Relaxed structures: CaFI on SiH

In the stack, the two sheets are strained by up to about 3% to share a cell.

The stack (Ca20F20H24I20Si24), relaxed in r2SCAN+rVV10:
108
Lattice="7.8439 0 0 0 19.9853 0 0 0 26.4596" pbc="T T F"
H 1.96 3.33 7.004
H 5.882 3.33 7.004
H 0 6.658 7.008
H 3.922 6.658 7.008
H 1.96 9.991 7.007
H 5.882 9.991 7.007
H 0 13.321 7.01
H 3.922 13.321 7.01
H 1.96 16.653 7.006
H 5.882 16.653 7.006
H 0 19.981 7.007
H 3.922 19.981 7.007
Si 1.96 3.324 8.495
Si 5.882 3.324 8.495
Si 0 6.655 8.5
Si 3.922 6.655 8.5
Si 1.96 9.985 8.5
Si 5.882 9.985 8.5
Si 0 13.319 8.503
Si 3.922 13.319 8.503
Si 1.96 16.649 8.498
Si 5.882 16.649 8.498
Si 0 19.98 8.499
Si 3.922 19.98 8.499
Si 3.92 2.227 9.2
Si 7.842 2.227 9.2
Si 1.962 5.556 9.212
Si 5.883 5.556 9.212
Si 3.921 8.886 9.21
Si 7.843 8.886 9.21
Si 1.961 12.218 9.216
Si 5.883 12.218 9.216
Si 3.921 15.554 9.211
Si 7.843 15.554 9.211
Si 1.962 18.882 9.212
Si 5.884 18.882 9.212
H 3.918 2.224 10.688
H 7.84 2.224 10.688
H 1.963 5.552 10.705
H 5.885 5.552 10.705
H 3.92 8.879 10.701
H 7.842 8.879 10.701
H 1.961 12.215 10.71
H 5.883 12.215 10.71
H 3.92 15.551 10.702
H 7.842 15.551 10.702
H 1.963 18.879 10.705
H 5.885 18.879 10.705
I 0.315 2.167 13.637
I 4.237 2.167 13.637
I 0.305 6.168 13.607
I 4.227 6.168 13.607
I 0.312 10.169 13.616
I 4.234 10.169 13.616
I 0.31 14.154 13.613
I 4.232 14.154 13.613
I 0.305 18.154 13.607
I 4.227 18.154 13.607
Ca 2.271 0.168 15.272
Ca 6.193 0.168 15.272
Ca 2.271 4.169 15.272
Ca 6.193 4.169 15.272
Ca 2.271 8.166 15.27
Ca 6.193 8.166 15.27
Ca 2.272 12.162 15.271
Ca 6.194 12.162 15.271
Ca 2.272 16.156 15.27
Ca 6.194 16.156 15.27
F 0.312 0.168 16.548
F 4.234 0.168 16.548
F 2.272 2.171 16.54
F 6.194 2.171 16.54
F 0.311 4.169 16.547
F 4.233 4.169 16.547
F 2.271 6.164 16.538
F 6.193 6.164 16.538
F 0.311 8.164 16.546
F 4.233 8.164 16.546
F 2.271 10.161 16.54
F 6.193 10.161 16.54
F 0.31 12.162 16.547
F 4.232 12.162 16.547
F 2.272 14.161 16.539
F 6.194 14.161 16.539
F 0.311 16.157 16.546
F 4.233 16.157 16.546
F 2.271 18.158 16.538
F 6.193 18.158 16.538
Ca 0.311 2.169 17.814
Ca 4.233 2.169 17.814
Ca 0.311 6.165 17.816
Ca 4.233 6.165 17.816
Ca 0.311 10.162 17.815
Ca 4.233 10.162 17.815
Ca 0.311 14.159 17.815
Ca 4.233 14.159 17.815
Ca 0.311 18.157 17.816
Ca 4.233 18.157 17.816
I 2.271 0.17 19.471
I 6.193 0.17 19.471
I 2.271 4.167 19.471
I 6.193 4.167 19.471
I 2.271 8.164 19.471
I 6.193 8.164 19.471
I 2.271 12.161 19.472
I 6.193 12.161 19.472
I 2.271 16.159 19.471
I 6.193 16.159 19.471
